Relaxed structures from a DFT study of C at the Σ13 (31-40)[0001] symmetric tilt grain boundary in hcp Ru

They can include metastable forms and reference structures, such as a clean host or a free molecule. Learned potentials proposed many of the starting structures, and made any amorphous part.

A periodic cell (CRu96), relaxed in r2SCAN:
97
Lattice="10.8164 0 0 -5.4082 9.3673 0 0 0 12.787" pbc="T T T"
Ru -0.086 1.511 1.022
Ru 2.794 1.511 1.023
Ru -1.382 3.921 1.044
Ru 4.089 3.921 1.044
Ru 1.354 4.004 1.021
Ru -4.054 8.552 1.044
Ru 5.404 1.558 1.062
Ru 8.121 1.557 1.062
Ru 6.762 3.9 1.064
Ru -2.7 6.247 1.064
Ru 0.009 6.241 1.062
Ru 2.699 6.241 1.062
Ru 5.407 6.247 1.065
Ru -1.35 8.594 1.062
Ru 1.354 8.587 1.061
Ru 4.058 8.595 1.062
C 1.353 2.342 2.129
Ru 1.353 0.681 3.238
Ru 4.088 0.764 3.215
Ru 6.761 0.785 3.195
Ru 9.434 0.764 3.215
Ru 5.402 3.127 3.197
Ru 8.119 3.127 3.197
Ru -0.087 3.174 3.236
Ru 2.793 3.174 3.237
Ru -1.351 5.458 3.197
Ru 1.353 5.5 3.215
Ru 4.057 5.457 3.197
Ru 6.761 5.465 3.198
Ru -2.711 7.811 3.197
Ru -0.002 7.805 3.195
Ru 2.708 7.805 3.194
Ru 5.416 7.811 3.197
Ru -0.007 1.556 5.346
Ru 2.714 1.556 5.346
Ru 5.414 1.561 5.333
Ru 8.11 1.561 5.333
Ru 1.353 3.912 5.346
Ru 6.762 3.902 5.329
Ru -2.701 6.246 5.329
Ru 0 6.249 5.332
Ru 2.707 6.249 5.332
Ru 5.408 6.246 5.329
Ru -1.348 8.583 5.332
Ru 1.354 8.586 5.324
Ru 4.055 8.584 5.332
Ru -1.364 3.911 5.359
Ru 4.072 3.911 5.359
Ru -4.054 8.572 5.359
Ru 1.353 0.78 7.459
Ru 4.06 0.78 7.459
Ru 6.761 0.779 7.457
Ru 9.462 0.78 7.459
Ru 0 3.124 7.459
Ru 2.706 3.124 7.459
Ru 5.413 3.123 7.462
Ru 8.109 3.124 7.462
Ru -1.353 5.468 7.462
Ru 1.353 5.469 7.459
Ru 4.059 5.468 7.462
Ru 6.761 5.465 7.457
Ru -2.701 7.803 7.462
Ru 0.003 7.808 7.457
Ru 2.704 7.808 7.457
Ru 5.407 7.804 7.462
Ru 0.001 1.561 9.587
Ru 2.707 1.561 9.587
Ru 5.414 1.561 9.584
Ru 8.11 1.562 9.584
Ru -1.353 3.905 9.587
Ru 1.354 3.904 9.587
Ru 4.061 3.905 9.587
Ru 6.762 3.906 9.589
Ru -2.704 6.244 9.589
Ru 0 6.249 9.584
Ru 2.708 6.248 9.584
Ru 5.412 6.244 9.589
Ru -4.054 8.583 9.587
Ru -1.348 8.583 9.584
Ru 1.354 8.587 9.589
Ru 4.056 8.584 9.584
Ru 1.353 0.772 11.7
Ru 4.071 0.773 11.687
Ru 6.762 0.783 11.717
Ru 9.452 0.773 11.687
Ru -0.007 3.128 11.7
Ru 2.714 3.129 11.7
Ru 5.413 3.124 11.713
Ru 8.109 3.124 11.713
Ru -1.353 5.469 11.714
Ru 1.353 5.48 11.687
Ru 4.061 5.468 11.714
Ru 6.761 5.465 11.722
Ru -2.702 7.803 11.713
Ru 0 7.806 11.717
Ru 2.707 7.806 11.717
Ru 5.408 7.803 11.714

A periodic cell (CRu95), relaxed in r2SCAN:
96
Lattice="10.8164 0 0 -5.4082 9.3673 0 0 0 12.787" pbc="T T T"
C -0.943 1.913 0.49
Ru 2.9 1.247 1.371
Ru 8.275 1.204 1.411
Ru 5.592 1.252 1.368
Ru 1.595 3.607 1.383
Ru 4.269 3.591 1.367
Ru 6.952 3.6 1.381
Ru -1.127 3.651 1.411
Ru 0.2 5.926 1.369
Ru 2.903 5.938 1.368
Ru 5.618 5.93 1.367
Ru -2.51 5.952 1.368
Ru 4.269 8.238 1.383
Ru -3.853 8.288 1.371
Ru -1.139 8.272 1.369
Ru 1.562 8.284 1.369
Ru 1.52 0.491 3.485
Ru 4.264 0.466 3.502
Ru 6.947 0.466 3.518
Ru 9.702 0.467 3.511
Ru 0.225 2.787 3.51
Ru 2.912 2.807 3.49
Ru 5.613 2.814 3.506
Ru 8.322 2.81 3.518
Ru -1.153 5.171 3.518
Ru 1.559 5.16 3.505
Ru 4.262 5.154 3.501
Ru 6.964 5.155 3.506
Ru -2.493 7.497 3.501
Ru 0.21 7.493 3.503
Ru 2.906 7.492 3.505
Ru 5.619 7.497 3.49
Ru 2.906 1.245 5.623
Ru 8.322 1.245 5.626
Ru 0.207 1.25 5.627
Ru 5.611 1.252 5.636
Ru -1.138 3.591 5.626
Ru 1.556 3.59 5.619
Ru 4.263 3.591 5.627
Ru 6.97 3.59 5.631
Ru -2.501 5.937 5.635
Ru 0.21 5.935 5.634
Ru 2.914 5.932 5.632
Ru 5.616 5.934 5.627
Ru -3.846 8.282 5.623
Ru -1.145 8.275 5.628
Ru 1.56 8.272 5.634
Ru 4.264 8.279 5.619
Ru 1.562 0.468 7.755
Ru 4.263 0.469 7.762
Ru 6.968 0.468 7.758
Ru 9.676 0.466 7.763
Ru 0.213 2.81 7.763
Ru 2.916 2.806 7.751
Ru 5.618 2.811 7.761
Ru 8.325 2.808 7.762
Ru -1.143 5.153 7.758
Ru 1.564 5.154 7.758
Ru 4.266 5.152 7.763
Ru 6.97 5.152 7.76
Ru -2.497 7.497 7.763
Ru 0.209 7.494 7.762
Ru 2.912 7.491 7.759
Ru 5.622 7.493 7.751
Ru 0.22 1.242 9.881
Ru 2.911 1.249 9.898
Ru 5.616 1.249 9.888
Ru 8.319 1.24 9.885
Ru -1.136 3.596 9.885
Ru 1.58 3.595 9.86
Ru 4.269 3.584 9.895
Ru 6.974 3.589 9.881
Ru -2.496 5.933 9.887
Ru 0.21 5.932 9.889
Ru 2.912 5.933 9.89
Ru 5.625 5.933 9.894
Ru -3.848 8.276 9.899
Ru -1.142 8.274 9.893
Ru 1.563 8.273 9.889
Ru 4.271 8.257 9.86
Ru 9.682 0.415 12.012
Ru 1.561 0.469 12.022
Ru 4.263 0.468 12.022
Ru 6.943 0.46 12.011
Ru 0.261 2.829 12.012
Ru 2.905 2.807 12.033
Ru 5.627 2.811 12.023
Ru 8.302 2.821 12.025
Ru 1.556 5.143 12.018
Ru 6.973 5.144 12.023
Ru -1.148 5.179 12.012
Ru 4.263 5.154 12.016
Ru -2.494 7.495 12.023
Ru 0.215 7.49 12.019
Ru 2.92 7.502 12.019
Ru 5.614 7.502 12.032

A periodic cell (CRu144), relaxed in r2SCAN with the first 24 atoms held:
145
Lattice="8.5247 0 0 4.2623 9.7498 0 0 0 23.9904" pbc="T T T"
Ru 3.197 2.252 0.565
Ru 7.459 2.252 0.565
Ru 5.328 8.077 0.669
Ru 9.591 8.077 0.669
Ru 7.459 9.561 0.87
Ru 11.722 9.561 0.87
Ru 5.328 5.434 0.982
Ru 9.591 5.434 0.982
Ru 3.197 6.902 1.822
Ru 7.459 6.902 1.822
Ru 5.328 2.799 1.96
Ru 9.591 2.799 1.96
Ru 5.328 7.674 22.031
Ru 9.591 7.674 22.031
Ru 3.197 2.027 22.169
Ru 7.459 2.027 22.169
Ru 1.066 0.559 23.008
Ru 5.328 0.559 23.008
Ru 3.197 4.686 23.12
Ru 7.459 4.686 23.12
Ru 5.328 3.202 23.321
Ru 9.591 3.202 23.321
Ru 3.197 7.127 23.426
Ru 7.459 7.127 23.426
Ru 3.198 4.312 2.214
Ru 7.46 4.312 2.213
Ru 1.067 0.187 2.478
Ru 5.33 0.187 2.479
Ru 3.199 1.629 3.034
Ru 7.461 1.627 3.033
Ru 5.329 7.277 3.232
Ru 9.593 7.277 3.232
Ru 7.462 8.788 3.572
Ru 11.724 8.787 3.574
Ru 5.331 4.675 3.741
Ru 9.593 4.675 3.741
Ru 3.199 6.138 4.317
Ru 7.463 6.14 4.315
Ru 1.068 2.039 4.522
Ru 5.33 2.039 4.523
Ru 3.199 3.543 4.855
Ru 7.463 3.541 4.854
Ru 5.332 9.178 5.072
Ru 9.593 9.179 5.074
Ru 3.199 0.912 5.613
Ru 7.462 0.913 5.613
Ru 5.329 6.541 5.809
Ru 9.596 6.542 5.811
Ru 7.464 8.046 6.169
Ru 11.725 8.046 6.173
Ru 5.332 3.93 6.365
Ru 9.592 3.931 6.365
Ru 3.201 5.407 6.913
Ru 7.466 5.417 6.888
Ru 1.064 1.293 7.124
Ru 5.334 1.301 7.12
Ru 3.2 2.801 7.46
Ru 7.464 2.806 7.464
Ru 5.335 8.435 7.661
Ru 9.593 8.438 7.671
Ru 7.458 0.149 8.208
Ru 3.211 0.16 8.223
Ru 5.333 5.799 8.409
Ru 9.6 5.798 8.414
Ru 7.464 7.298 8.747
Ru 3.198 7.305 8.757
Ru 5.326 3.217 8.941
Ru 9.616 3.204 8.954
Ru 3.202 4.66 9.53
Ru 7.463 4.675 9.517
Ru 1.07 0.508 9.713
Ru 5.342 0.528 9.75
Ru 3.228 2.03 10.006
Ru 7.437 2.039 10.021
Ru 5.333 7.698 10.162
Ru 9.595 7.691 10.172
Ru 7.453 9.185 10.984
Ru 11.728 9.177 10.994
Ru 5.345 5.076 11.17
Ru 9.572 5.079 11.162
C 8.028 3.66 11.278
Ru 3.234 6.542 11.337
Ru 7.443 6.595 11.338
Ru 1.093 2.421 11.385
Ru 5.277 2.606 11.419
Ru 5.328 7.523 12.571
Ru 9.596 7.496 12.565
Ru 3.235 1.667 12.68
Ru 7.434 1.689 12.683
Ru 1.067 0.207 12.888
Ru 5.338 0.179 12.878
Ru 3.2 4.329 12.99
Ru 7.439 4.388 13.037
Ru 5.32 2.863 13.825
Ru 9.603 2.853 13.8
Ru 3.194 6.963 13.964
Ru 7.46 6.956 13.982
Ru 9.593 5.444 14.247
Ru 5.315 5.451 14.238
Ru 7.462 9.565 14.492
Ru 11.721 9.572 14.482
Ru 9.593 8.123 15.046
Ru 5.326 8.118 15.055
Ru 3.194 2.471 15.234
Ru 7.459 2.484 15.235
Ru 1.063 0.971 15.572
Ru 5.329 0.972 15.582
Ru 3.194 5.072 15.756
Ru 7.458 5.083 15.794
Ru 5.328 3.604 16.328
Ru 9.587 3.602 16.325
Ru 7.46 7.706 16.538
Ru 11.721 7.708 16.536
Ru 5.324 6.209 16.872
Ru 9.593 6.205 16.87
Ru 3.194 0.569 17.076
Ru 7.46 0.569 17.075
Ru 5.328 8.833 17.626
Ru 9.59 8.833 17.624
Ru 3.197 3.197 17.82
Ru 7.46 3.196 17.825
Ru 1.065 1.691 18.178
Ru 5.328 1.691 18.178
Ru 3.197 5.807 18.376
Ru 7.459 5.81 18.382
Ru 5.328 4.323 18.922
Ru 9.591 4.323 18.92
Ru 7.46 8.439 19.14
Ru 11.722 8.438 19.136
Ru 5.327 6.935 19.469
Ru 9.591 6.935 19.468
Ru 3.197 1.286 19.673
Ru 7.459 1.284 19.674
Ru 5.328 9.566 20.253
Ru 9.591 9.566 20.252
Ru 3.197 3.924 20.419
Ru 7.46 3.925 20.422
Ru 1.066 2.418 20.758
Ru 5.328 2.418 20.758
Ru 3.197 6.517 20.954
Ru 7.46 6.517 20.954
Ru 5.328 5.071 21.514
Ru 9.591 5.071 21.514
Ru 7.46 9.19 21.779
Ru 11.722 9.19 21.779

A periodic cell (CRu144), relaxed in r2SCAN with the first 24 atoms held:
145
Lattice="8.5247 0 0 4.2623 9.7498 0 0 0 23.9904" pbc="T T T"
Ru 3.197 2.252 0.565
Ru 7.459 2.252 0.565
Ru 5.328 8.077 0.669
Ru 9.591 8.077 0.669
Ru 7.459 9.561 0.87
Ru 11.722 9.561 0.87
Ru 5.328 5.434 0.982
Ru 9.591 5.434 0.982
Ru 3.197 6.902 1.822
Ru 7.459 6.902 1.822
Ru 5.328 2.799 1.96
Ru 9.591 2.799 1.96
Ru 5.328 7.674 22.031
Ru 9.591 7.674 22.031
Ru 3.197 2.027 22.169
Ru 7.459 2.027 22.169
Ru 1.066 0.559 23.008
Ru 5.328 0.559 23.008
Ru 3.197 4.686 23.12
Ru 7.459 4.686 23.12
Ru 5.328 3.202 23.321
Ru 9.591 3.202 23.321
Ru 3.197 7.127 23.426
Ru 7.459 7.127 23.426
Ru 3.197 4.316 2.212
Ru 7.46 4.316 2.211
Ru 1.066 0.199 2.474
Ru 5.329 0.199 2.475
Ru 3.198 1.645 3.038
Ru 7.461 1.643 3.037
Ru 5.328 7.299 3.23
Ru 9.591 7.298 3.23
Ru 7.46 8.805 3.569
Ru 11.723 8.804 3.569
Ru 5.33 4.694 3.737
Ru 9.592 4.694 3.736
Ru 3.199 6.164 4.312
Ru 7.46 6.166 4.312
Ru 1.068 2.067 4.524
Ru 5.329 2.067 4.524
Ru 3.199 3.568 4.854
Ru 7.461 3.567 4.854
Ru 5.33 9.208 5.069
Ru 9.593 9.207 5.068
Ru 3.199 0.943 5.612
Ru 7.461 0.945 5.612
Ru 5.328 6.576 5.802
Ru 9.593 6.577 5.8
Ru 7.462 8.081 6.163
Ru 11.724 8.081 6.165
Ru 5.333 3.964 6.366
Ru 9.592 3.965 6.366
Ru 3.2 5.447 6.902
Ru 7.462 5.453 6.888
Ru 1.066 1.337 7.125
Ru 5.332 1.338 7.123
Ru 3.2 2.841 7.461
Ru 7.463 2.842 7.462
Ru 5.331 8.486 7.659
Ru 9.591 8.485 7.657
Ru 3.199 0.213 8.234
Ru 7.46 0.207 8.227
Ru 5.332 5.851 8.402
Ru 9.596 5.853 8.398
Ru 7.462 7.356 8.738
Ru 11.726 7.354 8.74
Ru 5.343 3.261 8.957
Ru 9.588 3.263 8.956
Ru 3.206 4.709 9.484
Ru 7.47 4.734 9.493
Ru 1.065 0.59 9.746
Ru 5.333 0.593 9.748
Ru 3.2 2.104 10.021
Ru 7.459 2.107 10.037
Ru 5.328 7.755 10.163
Ru 9.6 7.755 10.155
Ru 7.463 9.243 10.964
Ru 11.72 9.215 10.968
Ru 5.314 5.102 11.056
Ru 9.628 5.121 11.051
Ru 3.21 6.581 11.311
Ru 7.464 6.607 11.29
Ru 5.324 2.583 11.424
Ru 9.572 2.573 11.422
Ru 7.559 4.14 12.322
Ru 5.32 7.473 12.566
Ru 9.596 7.498 12.554
Ru 3.169 1.636 12.65
Ru 7.464 1.552 12.659
Ru 1.075 0.144 12.865
Ru 5.31 0.167 12.869
Ru 3.198 4.287 12.936
Ru 5.324 2.791 13.827
Ru 9.606 2.812 13.806
Ru 3.156 6.916 13.948
Ru 7.471 6.951 13.93
C 6.943 4.072 14.158
Ru 5.344 5.4 14.187
Ru 9.576 5.391 14.156
Ru 7.456 9.513 14.5
Ru 11.722 9.52 14.516
Ru 5.329 8.065 15.038
Ru 9.587 8.079 15.043
Ru 3.189 2.426 15.23
Ru 7.471 2.405 15.279
Ru 1.061 0.919 15.59
Ru 5.314 0.916 15.594
Ru 3.186 5.046 15.724
Ru 7.472 5.076 15.821
Ru 5.299 3.571 16.341
Ru 9.61 3.571 16.323
Ru 7.458 7.667 16.535
Ru 11.721 7.673 16.532
Ru 5.313 6.177 16.88
Ru 9.594 6.171 16.874
Ru 3.189 0.54 17.086
Ru 7.457 0.516 17.099
Ru 5.329 8.803 17.622
Ru 9.585 8.802 17.624
Ru 3.197 3.169 17.822
Ru 7.461 3.176 17.831
Ru 1.064 1.667 18.182
Ru 5.333 1.665 18.183
Ru 3.193 5.781 18.38
Ru 7.456 5.79 18.403
Ru 5.329 4.303 18.926
Ru 9.594 4.303 18.922
Ru 7.459 8.421 19.137
Ru 11.72 8.419 19.133
Ru 5.323 6.916 19.468
Ru 9.591 6.915 19.467
Ru 3.197 1.269 19.674
Ru 7.46 1.266 19.682
Ru 5.329 9.553 20.252
Ru 9.589 9.553 20.253
Ru 3.198 3.913 20.417
Ru 7.46 3.914 20.424
Ru 1.066 2.405 20.76
Ru 5.328 2.404 20.761
Ru 3.197 6.504 20.955
Ru 7.459 6.508 20.958
Ru 5.327 5.065 21.516
Ru 9.591 5.064 21.513
Ru 7.459 9.186 21.779
Ru 11.722 9.186 21.778

A periodic cell (CRu144), relaxed in r2SCAN with the first 24 atoms held:
145
Lattice="8.5247 0 0 4.2623 9.7498 0 0 0 23.9904" pbc="T T T"
Ru 3.197 2.252 0.565
Ru 7.459 2.252 0.565
Ru 5.328 8.077 0.669
Ru 9.591 8.077 0.669
Ru 7.459 9.561 0.87
Ru 11.722 9.561 0.87
Ru 5.328 5.434 0.982
Ru 9.591 5.434 0.982
Ru 3.197 6.902 1.822
Ru 7.459 6.902 1.822
Ru 5.328 2.799 1.96
Ru 9.591 2.799 1.96
Ru 5.328 7.674 22.031
Ru 9.591 7.674 22.031
Ru 3.197 2.027 22.169
Ru 7.459 2.027 22.169
Ru 1.066 0.559 23.008
Ru 5.328 0.559 23.008
Ru 3.197 4.686 23.12
Ru 7.459 4.686 23.12
Ru 5.328 3.202 23.321
Ru 9.591 3.202 23.321
Ru 3.197 7.127 23.426
Ru 7.459 7.127 23.426
Ru 3.199 4.313 2.212
Ru 7.46 4.312 2.214
Ru 1.067 0.191 2.474
Ru 5.33 0.19 2.476
Ru 3.2 1.632 3.031
Ru 7.461 1.632 3.031
Ru 5.33 7.283 3.23
Ru 9.592 7.283 3.23
Ru 7.462 8.791 3.57
Ru 11.725 8.792 3.573
Ru 5.331 4.682 3.739
Ru 9.593 4.681 3.738
Ru 3.199 6.146 4.31
Ru 7.463 6.147 4.309
Ru 1.07 2.045 4.515
Ru 5.332 2.043 4.519
Ru 7.463 3.549 4.851
Ru 3.2 3.55 4.851
Ru 5.333 9.182 5.069
Ru 9.594 9.182 5.07
Ru 3.201 0.916 5.605
Ru 7.463 0.918 5.607
Ru 5.33 6.538 5.801
Ru 9.596 6.545 5.806
Ru 7.464 8.051 6.165
Ru 11.727 8.051 6.17
Ru 5.334 3.934 6.362
Ru 9.597 3.936 6.36
Ru 3.201 5.417 6.902
Ru 7.462 5.416 6.899
Ru 1.072 1.309 7.113
Ru 5.334 1.309 7.112
Ru 3.207 2.813 7.447
Ru 7.469 2.814 7.459
Ru 9.596 8.449 7.665
Ru 5.331 8.462 7.662
Ru 3.228 0.173 8.207
Ru 7.445 0.177 8.183
Ru 5.331 5.809 8.399
Ru 9.595 5.809 8.402
Ru 7.459 7.315 8.737
Ru 11.725 7.33 8.772
Ru 5.331 3.23 8.944
Ru 9.599 3.232 8.943
Ru 3.201 4.662 9.498
Ru 7.466 4.664 9.491
Ru 1.101 0.504 9.636
Ru 5.324 0.52 9.745
Ru 3.244 2.054 10.009
Ru 7.444 2.082 10.016
Ru 5.355 7.664 10.161
Ru 9.545 7.674 10.162
Ru 11.706 9.07 10.99
Ru 7.483 9.15 10.988
Ru 5.324 5.038 11.131
Ru 9.574 5.045 11.138
Ru 3.188 6.499 11.32
Ru 7.454 6.519 11.336
C 8.645 0.875 11.358
Ru 1.193 2.598 11.429
Ru 5.32 2.613 11.427
Ru 5.332 7.463 12.565
Ru 9.595 7.479 12.557
Ru 3.248 1.661 12.689
Ru 7.392 1.687 12.731
Ru 5.313 0.148 12.917
Ru 1.065 0.127 12.991
Ru 3.182 4.321 13.005
Ru 7.444 4.336 13.033
Ru 5.286 2.88 13.835
Ru 9.597 2.872 13.83
Ru 3.197 6.956 13.967
Ru 7.461 6.953 13.97
Ru 5.324 5.445 14.242
Ru 9.588 5.443 14.233
Ru 7.468 9.552 14.513
Ru 11.7 9.552 14.541
Ru 5.321 8.106 15.062
Ru 9.585 8.107 15.051
Ru 7.455 2.478 15.238
Ru 3.192 2.467 15.254
Ru 1.065 0.964 15.578
Ru 5.325 0.967 15.591
Ru 3.191 5.067 15.759
Ru 7.456 5.069 15.758
Ru 5.325 3.596 16.336
Ru 9.586 3.594 16.334
Ru 7.457 7.699 16.541
Ru 11.717 7.697 16.543
Ru 5.324 6.191 16.877
Ru 9.587 6.193 16.873
Ru 3.191 0.563 17.088
Ru 7.457 0.567 17.089
Ru 5.325 8.827 17.627
Ru 9.587 8.829 17.626
Ru 3.193 3.194 17.83
Ru 7.456 3.195 17.831
Ru 1.062 1.689 18.19
Ru 5.326 1.688 18.186
Ru 3.194 5.801 18.384
Ru 7.457 5.804 18.385
Ru 5.326 4.322 18.927
Ru 9.588 4.321 18.926
Ru 7.457 8.434 19.139
Ru 11.721 8.434 19.138
Ru 5.325 6.931 19.469
Ru 9.589 6.931 19.468
Ru 3.196 1.282 19.679
Ru 7.457 1.282 19.68
Ru 5.327 9.564 20.255
Ru 9.59 9.563 20.254
Ru 3.196 3.923 20.423
Ru 7.458 3.923 20.423
Ru 1.065 2.416 20.761
Ru 5.327 2.416 20.763
Ru 3.195 6.516 20.956
Ru 7.458 6.515 20.956
Ru 5.327 5.071 21.517
Ru 9.589 5.071 21.517
Ru 7.459 9.19 21.781
Ru 11.721 9.19 21.781

A periodic cell (CRu144), relaxed in r2SCAN with the first 24 atoms held:
145
Lattice="8.5247 0 0 4.2623 9.7498 0 0 0 23.9904" pbc="T T T"
Ru 3.197 2.252 0.565
Ru 7.459 2.252 0.565
Ru 5.328 8.077 0.669
Ru 9.591 8.077 0.669
Ru 7.459 9.561 0.87
Ru 11.722 9.561 0.87
Ru 5.328 5.434 0.982
Ru 9.591 5.434 0.982
Ru 3.197 6.902 1.822
Ru 7.459 6.902 1.822
Ru 5.328 2.799 1.96
Ru 9.591 2.799 1.96
Ru 5.328 7.674 22.031
Ru 9.591 7.674 22.031
Ru 3.197 2.027 22.169
Ru 7.459 2.027 22.169
Ru 1.066 0.559 23.008
Ru 5.328 0.559 23.008
Ru 3.197 4.686 23.12
Ru 7.459 4.686 23.12
Ru 5.328 3.202 23.321
Ru 9.591 3.202 23.321
Ru 3.197 7.127 23.426
Ru 7.459 7.127 23.426
Ru 3.198 4.31 2.215
Ru 7.46 4.31 2.213
Ru 1.067 0.186 2.474
Ru 5.329 0.187 2.473
Ru 3.199 1.625 3.032
Ru 7.461 1.626 3.03
Ru 5.329 7.273 3.228
Ru 9.592 7.272 3.227
Ru 7.461 8.786 3.569
Ru 11.723 8.786 3.567
Ru 5.33 4.671 3.739
Ru 9.592 4.67 3.737
Ru 3.199 6.135 4.311
Ru 7.461 6.133 4.312
Ru 1.067 2.031 4.52
Ru 5.331 2.029 4.521
Ru 3.199 3.534 4.851
Ru 7.463 3.537 4.852
Ru 5.328 9.17 5.068
Ru 9.596 9.17 5.066
Ru 3.197 0.897 5.617
Ru 7.462 0.899 5.607
Ru 5.332 6.534 5.808
Ru 9.593 6.533 5.808
Ru 7.463 8.039 6.162
Ru 11.724 8.04 6.166
Ru 5.333 3.924 6.364
Ru 9.594 3.924 6.36
Ru 3.202 5.394 6.894
Ru 7.458 5.405 6.904
Ru 1.067 1.288 7.117
Ru 5.333 1.29 7.1
Ru 3.204 2.792 7.456
Ru 7.462 2.789 7.452
Ru 5.339 8.443 7.661
Ru 9.583 8.437 7.656
Ru 3.194 0.164 8.201
Ru 7.46 0.155 8.226
Ru 5.333 5.776 8.39
Ru 9.591 5.755 8.37
Ru 3.214 7.278 8.704
Ru 7.461 7.288 8.742
Ru 5.334 3.188 8.947
Ru 9.594 3.186 8.943
Ru 3.204 4.631 9.501
Ru 7.468 4.64 9.499
Ru 1.05 0.526 9.745
Ru 5.357 0.529 9.755
Ru 3.182 2.03 10.034
Ru 7.457 2.033 10.027
Ru 9.692 7.624 10.127
Ru 5.295 7.654 10.149
Ru 11.789 9.159 11.039
Ru 5.337 5.045 11.139
Ru 9.597 5.072 11.152
Ru 3.216 6.507 11.341
Ru 7.439 6.5 11.312
C 9.076 9.134 11.311
Ru 7.125 9.156 11.306
Ru 5.306 2.623 11.429
Ru 9.576 2.619 11.417
Ru 5.331 7.5 12.545
Ru 9.623 7.469 12.569
Ru 7.458 1.729 12.689
Ru 3.159 1.759 12.696
Ru 1.016 0.266 12.947
Ru 5.369 0.26 12.969
Ru 3.207 4.372 13.025
Ru 7.464 4.36 13.016
Ru 5.327 2.883 13.831
Ru 9.585 2.892 13.829
Ru 7.456 6.984 13.949
Ru 3.201 6.986 13.98
Ru 5.329 5.481 14.238
Ru 9.585 5.474 14.25
Ru 7.447 9.612 14.491
Ru 11.721 9.598 14.526
Ru 5.333 8.142 15.038
Ru 9.576 8.146 15.045
Ru 3.197 2.492 15.257
Ru 7.457 2.489 15.255
Ru 1.065 0.99 15.602
Ru 5.321 0.997 15.63
Ru 3.195 5.096 15.759
Ru 7.456 5.097 15.756
Ru 5.327 3.624 16.331
Ru 9.589 3.622 16.334
Ru 7.457 7.724 16.532
Ru 11.718 7.724 16.533
Ru 5.327 6.222 16.867
Ru 9.587 6.223 16.869
Ru 3.191 0.582 17.097
Ru 7.458 0.582 17.097
Ru 5.326 8.845 17.624
Ru 9.587 8.846 17.628
Ru 3.195 3.212 17.828
Ru 7.459 3.214 17.827
Ru 1.064 1.708 18.189
Ru 5.327 1.708 18.193
Ru 3.196 5.822 18.38
Ru 7.458 5.823 18.377
Ru 5.327 4.336 18.927
Ru 9.59 4.335 18.927
Ru 7.457 8.447 19.138
Ru 11.72 8.447 19.14
Ru 5.326 6.946 19.467
Ru 9.589 6.944 19.469
Ru 3.195 1.295 19.679
Ru 7.458 1.295 19.681
Ru 5.327 9.573 20.257
Ru 9.59 9.573 20.259
Ru 3.197 3.932 20.425
Ru 7.459 3.932 20.426
Ru 1.065 2.427 20.763
Ru 5.327 2.427 20.763
Ru 3.197 6.522 20.954
Ru 7.458 6.522 20.954
Ru 5.328 5.076 21.517
Ru 9.589 5.077 21.518
Ru 7.459 9.191 21.781
Ru 11.722 9.193 21.782
